Relaxed structures from a DFT study of the reaction Si2H6(g) → Si2H5* + H* (dissociative adsorption) at the two atoms of one dimer (bare Si and bare Si) on clean Si(001)-2×1, with one Ga atom just under the site

They can include metastable forms and reference structures, such as a clean host or a free molecule. Learned potentials proposed many of the starting structures, and made any amorphous part.

A slab (GaH32Si111, net moment 1 μB), relaxed in r2SCAN+rVV10 with the first 64 atoms held:
144
Lattice="15.3748 0 0 0 15.3748 0 0 0 27.5" pbc="T T F"
H 1.922 0.789 6
H 5.766 0.789 6
H 9.609 0.789 6
H 13.453 0.789 6
H 1.922 3.055 6
H 5.766 3.055 6
H 9.609 3.055 6
H 13.453 3.055 6
H 1.922 4.633 6
H 5.766 4.633 6
H 9.609 4.633 6
H 13.453 4.633 6
H 1.922 6.899 6
H 5.766 6.899 6
H 9.609 6.899 6
H 13.453 6.899 6
H 1.922 8.476 6
H 5.766 8.476 6
H 9.609 8.476 6
H 13.453 8.476 6
H 1.922 10.742 6
H 5.766 10.742 6
H 9.609 10.742 6
H 13.453 10.742 6
H 1.922 12.32 6
H 5.766 12.32 6
H 9.609 12.32 6
H 13.453 12.32 6
H 1.922 14.586 6
H 5.766 14.586 6
H 9.609 14.586 6
H 13.453 14.586 6
Si 1.922 1.922 6.968
Si 5.766 1.922 6.968
Si 9.609 1.922 6.968
Si 13.453 1.922 6.968
Si 1.922 5.766 6.968
Si 5.766 5.766 6.968
Si 9.609 5.766 6.968
Si 13.453 5.766 6.968
Si 1.922 9.609 6.968
Si 5.766 9.609 6.968
Si 9.609 9.609 6.968
Si 13.453 9.609 6.968
Si 1.922 13.453 6.968
Si 5.766 13.453 6.968
Si 9.609 13.453 6.968
Si 13.453 13.453 6.968
Si 0 1.922 8.327
Si 3.844 1.922 8.327
Si 7.687 1.922 8.327
Si 11.531 1.922 8.327
Si 0 5.766 8.327
Si 3.844 5.766 8.327
Si 7.687 5.766 8.327
Si 11.531 5.766 8.327
Si 0 9.609 8.327
Si 3.844 9.609 8.327
Si 7.687 9.609 8.327
Si 11.531 9.609 8.327
Si 0 13.453 8.327
Si 3.844 13.453 8.327
Si 7.687 13.453 8.327
Si 11.531 13.453 8.327
Si 7.67 0 9.684
Si 11.598 0 9.679
Si 3.854 3.839 9.68
Si 7.626 3.849 9.694
Si 15.304 3.843 9.677
Si 11.528 3.85 9.697
Si 3.903 7.69 9.676
Si 7.675 7.681 9.7
Si 11.587 7.683 9.689
Si 15.358 7.689 9.681
Si 3.867 11.529 9.686
Si 7.626 11.532 9.682
Si 11.555 11.537 9.681
Si 15.319 11.533 9.677
Si 3.907 15.371 9.678
Si 15.366 15.373 9.678
Si 9.642 0.011 10.938
Si 1.883 3.837 10.933
Si 1.949 7.688 10.936
Si 1.897 11.526 10.939
Si 9.586 11.553 10.932
Si 1.956 15.371 10.94
Si 9.568 3.906 10.985
Si 9.646 7.68 10.974
Si 5.723 3.844 11.136
Si 13.42 3.848 11.136
Si 5.778 7.678 11.136
Si 13.484 7.692 11.134
Si 5.743 11.514 11.147
Si 13.436 11.536 11.129
Si 5.79 15.358 11.136
Si 13.492 15.366 11.127
Si 9.621 9.634 12.245
Si 1.923 1.919 12.265
Si 9.63 1.95 12.25
Si 1.885 5.761 12.251
Si 1.932 9.606 12.27
Si 1.929 13.448 12.263
Si 9.613 13.471 12.28
Si 9.596 5.795 12.396
Si 5.742 1.907 12.53
Si 13.479 1.912 12.521
Si 5.685 5.761 12.533
Si 13.471 5.773 12.546
Si 13.473 9.62 12.532
Si 13.466 13.452 12.544
Si 5.784 9.59 12.558
Si 5.767 13.436 12.552
Si 7.785 1.86 13.748
Si 3.732 1.806 13.809
Si 11.461 1.804 13.76
Si 0.11 2.023 13.8
Si 0.101 5.655 13.8
Si 3.682 5.87 13.774
Si 11.494 5.921 13.842
Si 3.75 9.49 13.809
Si 11.449 9.541 13.769
Si 0.113 9.719 13.799
Si 7.839 9.663 13.781
Si 0.116 13.34 13.799
Si 7.784 13.269 13.829
Si 3.738 13.547 13.803
Si 11.445 13.57 13.804
Ga 7.582 5.699 13.968
Si 2.835 3.837 14.53
Si 0.987 7.686 14.533
Si 2.857 11.516 14.541
Si 10.543 11.547 14.524
Si 8.727 15.257 14.521
Si 0.995 15.37 14.535
Si 10.734 3.852 14.562
Si 8.691 7.651 14.61
Si 8.463 3.743 14.944
Si 10.948 7.754 15.244
Si 10.946 0.01 15.265
Si 0.613 3.838 15.261
Si 3.206 7.673 15.258
Si 0.632 11.528 15.264
Si 8.326 11.465 15.267
Si 3.217 15.363 15.263

A slab (GaH38Si113, net moment 1 μB), relaxed in r2SCAN+rVV10 with the first 64 atoms held:
152
Lattice="15.3748 0 0 0 15.3748 0 0 0 27.5" pbc="T T F"
H 1.922 0.789 6
H 5.766 0.789 6
H 9.609 0.789 6
H 13.453 0.789 6
H 1.922 3.055 6
H 5.766 3.055 6
H 9.609 3.055 6
H 13.453 3.055 6
H 1.922 4.633 6
H 5.766 4.633 6
H 9.609 4.633 6
H 13.453 4.633 6
H 1.922 6.899 6
H 5.766 6.899 6
H 9.609 6.899 6
H 13.453 6.899 6
H 1.922 8.476 6
H 5.766 8.476 6
H 9.609 8.476 6
H 13.453 8.476 6
H 1.922 10.742 6
H 5.766 10.742 6
H 9.609 10.742 6
H 13.453 10.742 6
H 1.922 12.32 6
H 5.766 12.32 6
H 9.609 12.32 6
H 13.453 12.32 6
H 1.922 14.586 6
H 5.766 14.586 6
H 9.609 14.586 6
H 13.453 14.586 6
Si 1.922 1.922 6.968
Si 5.766 1.922 6.968
Si 9.609 1.922 6.968
Si 13.453 1.922 6.968
Si 1.922 5.766 6.968
Si 5.766 5.766 6.968
Si 9.609 5.766 6.968
Si 13.453 5.766 6.968
Si 1.922 9.609 6.968
Si 5.766 9.609 6.968
Si 9.609 9.609 6.968
Si 13.453 9.609 6.968
Si 1.922 13.453 6.968
Si 5.766 13.453 6.968
Si 9.609 13.453 6.968
Si 13.453 13.453 6.968
Si 0 1.922 8.327
Si 3.844 1.922 8.327
Si 7.687 1.922 8.327
Si 11.531 1.922 8.327
Si 0 5.766 8.327
Si 3.844 5.766 8.327
Si 7.687 5.766 8.327
Si 11.531 5.766 8.327
Si 0 9.609 8.327
Si 3.844 9.609 8.327
Si 7.687 9.609 8.327
Si 11.531 9.609 8.327
Si 0 13.453 8.327
Si 3.844 13.453 8.327
Si 7.687 13.453 8.327
Si 11.531 13.453 8.327
Si 7.67 0.002 9.682
Si 11.594 -0.001 9.681
Si 3.856 3.839 9.681
Si 7.629 3.849 9.696
Si 11.529 3.85 9.696
Si 15.303 3.843 9.679
Si 3.905 7.69 9.675
Si 7.676 7.68 9.699
Si 11.582 7.683 9.691
Si 15.356 7.69 9.682
Si 3.87 11.53 9.684
Si 7.626 11.531 9.679
Si 11.554 11.536 9.679
Si 15.32 11.532 9.677
Si 3.907 15.371 9.679
Si 15.364 15.372 9.681
Si 9.637 0.009 10.94
Si 1.883 3.839 10.933
Si 1.951 7.688 10.934
Si 1.9 11.529 10.934
Si 9.585 11.547 10.928
Si 1.955 15.37 10.942
Si 9.573 3.9 10.988
Si 9.64 7.678 10.98
Si 5.725 3.846 11.138
Si 13.418 3.848 11.139
Si 5.78 7.68 11.133
Si 13.48 7.692 11.136
Si 5.745 11.516 11.145
Si 13.436 11.535 11.128
Si 5.791 15.36 11.134
Si 13.489 15.364 11.13
Si 9.625 9.631 12.245
Si 1.923 1.92 12.265
Si 9.63 1.945 12.257
Si 1.885 5.763 12.253
Si 1.94 9.61 12.261
Si 1.929 13.446 12.266
Si 9.613 13.466 12.267
Si 9.597 5.788 12.397
Si 5.746 1.909 12.531
Si 13.475 1.911 12.524
Si 5.688 5.765 12.533
Si 13.465 5.775 12.55
Si 13.467 9.622 12.533
Si 5.781 13.44 12.548
Si 13.459 13.447 12.545
Si 5.799 9.591 12.553
Si 3.734 1.81 13.808
Si 11.461 1.797 13.77
Si 7.785 1.868 13.758
Si 0.108 2.024 13.799
Si 0.097 5.657 13.801
Si 3.684 5.873 13.774
Si 3.763 9.487 13.796
Si 11.433 9.549 13.758
Si 0.12 9.717 13.782
Si 7.845 9.693 13.788
Si 0.112 13.339 13.8
Si 7.796 13.261 13.822
Si 11.419 13.548 13.777
Si 3.75 13.551 13.796
Si 11.49 5.926 13.852
Ga 7.59 5.723 13.963
Si 2.836 3.84 14.53
Si 0.988 7.687 14.528
Si 2.886 11.515 14.527
Si 8.727 15.257 14.51
Si 0.993 15.37 14.533
Si 10.737 3.85 14.568
Si 8.694 7.68 14.604
Si 10.607 11.541 14.687
Si 8.466 3.761 14.934
Si 10.948 7.769 15.247
Si 0.659 11.52 15.245
Si 10.944 15.36 15.249
Si 0.613 3.839 15.26
Si 3.208 7.679 15.253
Si 8.29 11.478 15.316
Si 3.216 15.363 15.257
H 13.265 12.722 16.265
H 13.958 9.019 16.398
H 11.23 11.42 16.362
Si 12.534 11.777 17.136
Si 13.597 9.751 17.636
H 12.001 12.478 18.33
H 14.811 10.067 18.428
H 12.658 8.945 18.453

A slab (GaH38Si113, net moment 1 μB), relaxed in r2SCAN+rVV10 with the first 64 atoms held:
152
Lattice="15.3748 0 0 0 15.3748 0 0 0 27.5" pbc="T T F"
H 1.922 0.789 6
H 5.766 0.789 6
H 9.609 0.789 6
H 13.453 0.789 6
H 1.922 3.055 6
H 5.766 3.055 6
H 9.609 3.055 6
H 13.453 3.055 6
H 1.922 4.633 6
H 5.766 4.633 6
H 9.609 4.633 6
H 13.453 4.633 6
H 1.922 6.899 6
H 5.766 6.899 6
H 9.609 6.899 6
H 13.453 6.899 6
H 1.922 8.476 6
H 5.766 8.476 6
H 9.609 8.476 6
H 13.453 8.476 6
H 1.922 10.742 6
H 5.766 10.742 6
H 9.609 10.742 6
H 13.453 10.742 6
H 1.922 12.32 6
H 5.766 12.32 6
H 9.609 12.32 6
H 13.453 12.32 6
H 1.922 14.586 6
H 5.766 14.586 6
H 9.609 14.586 6
H 13.453 14.586 6
Si 1.922 1.922 6.968
Si 5.766 1.922 6.968
Si 9.609 1.922 6.968
Si 13.453 1.922 6.968
Si 1.922 5.766 6.968
Si 5.766 5.766 6.968
Si 9.609 5.766 6.968
Si 13.453 5.766 6.968
Si 1.922 9.609 6.968
Si 5.766 9.609 6.968
Si 9.609 9.609 6.968
Si 13.453 9.609 6.968
Si 1.922 13.453 6.968
Si 5.766 13.453 6.968
Si 9.609 13.453 6.968
Si 13.453 13.453 6.968
Si 0 1.922 8.327
Si 3.844 1.922 8.327
Si 7.687 1.922 8.327
Si 11.531 1.922 8.327
Si 0 5.766 8.327
Si 3.844 5.766 8.327
Si 7.687 5.766 8.327
Si 11.531 5.766 8.327
Si 0 9.609 8.327
Si 3.844 9.609 8.327
Si 7.687 9.609 8.327
Si 11.531 9.609 8.327
Si 0 13.453 8.327
Si 3.844 13.453 8.327
Si 7.687 13.453 8.327
Si 11.531 13.453 8.327
Si 7.666 0 9.686
Si 11.596 0 9.68
Si 3.854 3.839 9.679
Si 7.624 3.849 9.693
Si 11.53 3.849 9.694
Si 15.305 3.844 9.674
Si 3.901 7.69 9.679
Si 7.672 7.681 9.702
Si 11.587 7.683 9.688
Si 15.361 7.69 9.68
Si 3.869 11.529 9.688
Si 7.625 11.532 9.683
Si 11.555 11.537 9.679
Si 15.324 11.533 9.678
Si 3.903 15.372 9.681
Si 15.364 15.371 9.676
Si 9.639 0.008 10.939
Si 1.882 3.838 10.931
Si 1.947 7.686 10.942
Si 1.901 11.525 10.943
Si 9.586 11.551 10.931
Si 1.949 15.37 10.941
Si 9.57 3.9 10.978
Si 9.646 7.678 10.973
Si 5.724 3.844 11.136
Si 13.422 3.847 11.131
Si 5.776 7.679 11.141
Si 13.486 7.692 11.13
Si 13.438 11.538 11.125
Si 5.787 15.359 11.141
Si 13.492 15.369 11.124
Si 5.743 11.515 11.152
Si 9.623 9.632 12.244
Si 1.916 1.917 12.256
Si 9.629 1.948 12.25
Si 1.884 5.759 12.253
Si 1.935 9.606 12.275
Si 1.927 13.448 12.266
Si 9.615 13.467 12.28
Si 9.609 5.787 12.386
Si 5.737 1.912 12.536
Si 13.487 1.914 12.517
Si 5.683 5.758 12.536
Si 13.484 5.772 12.538
Si 13.478 9.623 12.524
Si 13.469 13.454 12.539
Si 5.784 9.591 12.566
Si 5.767 13.438 12.56
Si 3.704 1.822 13.781
Si 11.467 1.808 13.753
Si 7.785 1.869 13.753
Si 0.113 2.043 13.802
Si 0.103 5.642 13.804
Si 3.668 5.855 13.76
Si 11.508 5.915 13.832
Si 3.75 9.494 13.819
Si 11.456 9.545 13.762
Si 0.112 9.72 13.798
Si 7.842 9.669 13.785
Si 0.115 13.347 13.8
Si 7.788 13.272 13.833
Si 3.735 13.553 13.81
Si 11.45 13.572 13.8
Ga 7.598 5.697 13.948
Si 0.985 0.01 14.528
Si 0.97 7.679 14.521
Si 2.847 11.522 14.542
Si 10.557 11.55 14.529
Si 8.732 15.264 14.519
Si 10.742 3.854 14.558
Si 8.699 7.653 14.6
Si 2.887 3.838 14.675
Si 8.472 3.748 14.956
Si 3.208 0.01 15.247
Si 3.188 7.661 15.239
Si 10.955 7.751 15.224
Si 10.953 0.015 15.257
Si 0.574 3.841 15.313
Si 0.623 11.531 15.262
Si 8.339 11.468 15.271
H 5.653 2.831 16.139
H 3.516 3.957 16.361
H 6.063 6.507 16.512
Si 4.849 3.632 17.089
Si 5.806 5.676 17.71
H 4.406 2.792 18.227
H 7.088 5.358 18.392
H 4.889 6.364 18.649

A slab (GaH38Si113, net moment 1 μB), relaxed in r2SCAN+rVV10 with the first 64 atoms held:
152
Lattice="15.3748 0 0 0 15.3748 0 0 0 27.5" pbc="T T F"
H 1.922 0.789 6
H 5.766 0.789 6
H 9.609 0.789 6
H 13.453 0.789 6
H 1.922 3.055 6
H 5.766 3.055 6
H 9.609 3.055 6
H 13.453 3.055 6
H 1.922 4.633 6
H 5.766 4.633 6
H 9.609 4.633 6
H 13.453 4.633 6
H 1.922 6.899 6
H 5.766 6.899 6
H 9.609 6.899 6
H 13.453 6.899 6
H 1.922 8.476 6
H 5.766 8.476 6
H 9.609 8.476 6
H 13.453 8.476 6
H 1.922 10.742 6
H 5.766 10.742 6
H 9.609 10.742 6
H 13.453 10.742 6
H 1.922 12.32 6
H 5.766 12.32 6
H 9.609 12.32 6
H 13.453 12.32 6
H 1.922 14.586 6
H 5.766 14.586 6
H 9.609 14.586 6
H 13.453 14.586 6
Si 1.922 1.922 6.968
Si 5.766 1.922 6.968
Si 9.609 1.922 6.968
Si 13.453 1.922 6.968
Si 1.922 5.766 6.968
Si 5.766 5.766 6.968
Si 9.609 5.766 6.968
Si 13.453 5.766 6.968
Si 1.922 9.609 6.968
Si 5.766 9.609 6.968
Si 9.609 9.609 6.968
Si 13.453 9.609 6.968
Si 1.922 13.453 6.968
Si 5.766 13.453 6.968
Si 9.609 13.453 6.968
Si 13.453 13.453 6.968
Si 0 1.922 8.327
Si 3.844 1.922 8.327
Si 7.687 1.922 8.327
Si 11.531 1.922 8.327
Si 0 5.766 8.327
Si 3.844 5.766 8.327
Si 7.687 5.766 8.327
Si 11.531 5.766 8.327
Si 0 9.609 8.327
Si 3.844 9.609 8.327
Si 7.687 9.609 8.327
Si 11.531 9.609 8.327
Si 0 13.453 8.327
Si 3.844 13.453 8.327
Si 7.687 13.453 8.327
Si 11.531 13.453 8.327
Si 7.669 0.001 9.684
Si 3.857 3.839 9.68
Si 7.628 3.849 9.695
Si 11.53 3.85 9.696
Si 15.306 3.844 9.677
Si 3.904 7.69 9.676
Si 7.673 7.68 9.699
Si 11.583 7.683 9.69
Si 15.357 7.689 9.681
Si 3.867 11.53 9.687
Si 7.625 11.532 9.681
Si 11.553 11.537 9.681
Si 15.32 11.533 9.676
Si 3.908 15.37 9.679
Si 11.594 15.373 9.681
Si 15.366 15.372 9.679
Si 9.637 0.007 10.941
Si 1.885 3.838 10.932
Si 1.95 7.689 10.936
Si 1.896 11.527 10.939
Si 9.583 11.553 10.932
Si 1.957 15.37 10.94
Si 9.572 3.902 10.986
Si 9.64 7.677 10.976
Si 5.726 3.845 11.138
Si 13.422 3.851 11.134
Si 5.778 7.679 11.135
Si 13.482 7.692 11.133
Si 5.744 11.515 11.147
Si 13.437 11.536 11.126
Si 5.792 15.355 11.138
Si 13.491 15.365 11.127
Si 9.621 9.632 12.238
Si 1.926 1.919 12.264
Si 9.632 1.947 12.252
Si 1.886 5.761 12.251
Si 1.932 9.607 12.271
Si 1.928 13.448 12.266
Si 9.614 13.471 12.28
Si 9.599 5.79 12.396
Si 5.746 1.907 12.53
Si 13.483 1.914 12.516
Si 5.69 5.763 12.534
Si 13.469 5.774 12.547
Si 13.47 9.622 12.529
Si 13.463 13.449 12.543
Si 5.792 9.59 12.556
Si 5.778 13.435 12.556
Si 11.434 9.543 13.742
Si 3.735 1.809 13.808
Si 11.469 1.807 13.754
Si 7.787 1.86 13.753
Si 0.112 2.025 13.796
Si 0.101 5.656 13.798
Si 3.685 5.871 13.772
Si 11.493 5.928 13.848
Si 3.755 9.492 13.805
Si 0.11 9.718 13.798
Si 7.844 9.675 13.78
Si 0.112 13.34 13.801
Si 7.792 13.254 13.839
Si 3.743 13.546 13.801
Si 11.43 13.556 13.781
Ga 7.591 5.711 13.967
Si 2.837 3.839 14.528
Si 0.986 7.687 14.531
Si 2.862 11.516 14.54
Si 8.728 15.252 14.513
Si 0.993 15.37 14.532
Si 10.739 3.853 14.562
Si 8.702 7.666 14.602
Si 10.622 11.538 14.677
Si 8.469 3.749 14.936
Si 10.954 0.009 15.243
Si 10.957 7.77 15.242
Si 0.614 3.839 15.259
Si 3.206 7.676 15.251
Si 0.634 11.526 15.262
Si 8.31 11.455 15.304
Si 3.215 15.364 15.258
H 11.438 11.299 16.24
H 13.007 13.05 16.767
H 9.097 13.715 17.349
Si 11.942 12.23 17.385
H 12.533 11.206 18.284
Si 10.122 13.348 18.35
H 10.657 14.557 19.024
H 9.537 12.428 19.357
